Relaxed surfaces of TmSm3O6 (Ia-3)

Miller indices refer to the conventional cell with roughly a = 10.8 Å. A slab's termination, or an adsorbate's site, needn't be the most stable one. Unless it was free, the lattice is the bulk crystal's, which may come from another functional.

A (110) slab (72 O, 36 Sm and 12 Tm atoms), relaxed in r2SCAN with the first 52 atoms held:
120
Lattice="9.3444 0 0 -3.1148 8.81 0 0 0 37.0131" pbc="T T F"
Sm 7.995 1.396 13.769
Sm 1.766 5.801 13.769
O 2.093 3.507 13.902
O 0.902 8.011 13.878
O 0.902 0.855 13.975
Sm 4.464 3.451 14.024
Sm 7.579 4.552 15.421
O 6.914 6.833 15.433
O 4.017 8.754 15.36
O 3.799 1.88 15.603
Tm 1.557 2.203 15.676
O -0.685 2.525 15.749
Tm 4.672 6.608 15.676
O 2.43 6.382 15.919
Sm 1.766 8.663 15.931
O 5.327 4.461 15.992
Sm 7.995 0.954 17.328
O 2.212 3.55 17.377
O 1.022 0.898 17.45
O -0.902 5.204 17.474
Sm 4.464 3.009 17.583
Sm -1.766 7.414 17.583
O 5.207 7.492 17.693
O 0.506 7.871 17.717
O 5.724 1.067 17.79
Sm 1.349 5.654 17.839
O 8.322 2.216 19.248
Sm 1.349 2.35 19.236
O 5.545 4.307 19.175
O 2.609 6.804 19.417
Tm 4.672 0 19.491
Tm -1.557 4.405 19.491
O 3.62 2.006 19.564
Sm 4.88 6.46 19.746
O -2.093 6.594 19.734
O 0.685 4.503 19.807
Sm 4.88 3.157 21.143
O 0.506 7.743 21.192
O 5.724 0.939 21.265
O 1.022 1.319 21.289
Sm 7.995 1.396 21.398
Sm 1.766 5.801 21.398
O 7.132 3.606 21.508
O 5.207 7.912 21.532
O 4.017 5.26 21.605
Sm -1.766 7.856 21.653
O 0.902 4.349 22.989
Sm 4.464 0.147 23.051
O 3.799 2.428 23.063
O 6.914 6.285 23.232
Tm 1.557 2.203 23.306
Tm 4.672 6.608 23.306
O 0.915 4.28 7.784
Sm 4.405 0.232 7.938
O 3.854 2.406 7.883
O 6.713 6.029 8.03
O 2.592 7.115 8.064
Tm 1.604 2.297 8.241
Sm -1.259 4.225 8.324
Tm 4.703 6.634 8.295
O 2.311 0.091 8.411
O -0.552 1.987 8.435
Sm 1.771 5.463 9.519
O 4.13 5.352 9.833
Sm -1.747 7.394 9.821
O 5.342 7.948 9.768
O 5.3 0.798 9.859
Sm 4.508 3.049 9.957
O 2.132 3.168 10.107
O 6.767 3.458 10.116
O -0.492 5.452 10.08
Sm 7.613 1.281 10.198
O -0.688 8.699 11.517
O 2.086 6.627 11.601
Sm 4.46 6.773 11.672
O -0.489 2.404 11.798
Tm -1.538 4.411 11.857
O 6.751 6.4 11.894
Tm 1.545 8.802 11.875
Sm 1.777 2.057 12.117
O 4.15 2.182 12.113
O 6.915 0.093 12.19
O 6.74 3.351 13.546
Sm -1.356 7.558 13.482
O -0.501 5.346 13.631
O 4.144 5.729 13.675
O 2.434 6.929 23.384
O -0.678 1.975 23.549
O 2.217 0.066 23.625
Sm -1.357 4.265 23.571
Sm 1.757 5.342 24.962
O 5.334 7.97 24.987
O 5.345 0.8 25.11
O 4.151 5.3 25.074
Sm 4.454 3.01 25.21
Sm -1.748 7.418 25.204
O 6.726 3.459 25.332
Sm 7.575 1.264 25.433
O 2.067 3.053 25.356
O -0.509 5.482 25.401
O 2.121 6.655 26.837
O -0.627 8.683 26.838
Sm 4.511 6.76 26.852
O -0.547 2.398 27.088
Tm 4.692 0.008 27.159
Tm 7.766 4.455 27.195
O 6.754 6.438 27.184
O 4.161 2.211 27.387
O 6.934 0.116 27.495
Sm 1.738 2.061 27.485
O -0.361 5.432 28.633
Sm -1.22 7.575 28.707
O 6.715 3.309 28.829
O 4.154 5.62 28.79
Sm 7.963 1.446 28.891
Sm 1.781 5.84 28.903
O 0.666 0.645 29.081
Sm 4.484 3.536 29.14
O 2.225 3.557 29.06
O 0.99 8.01 29.112
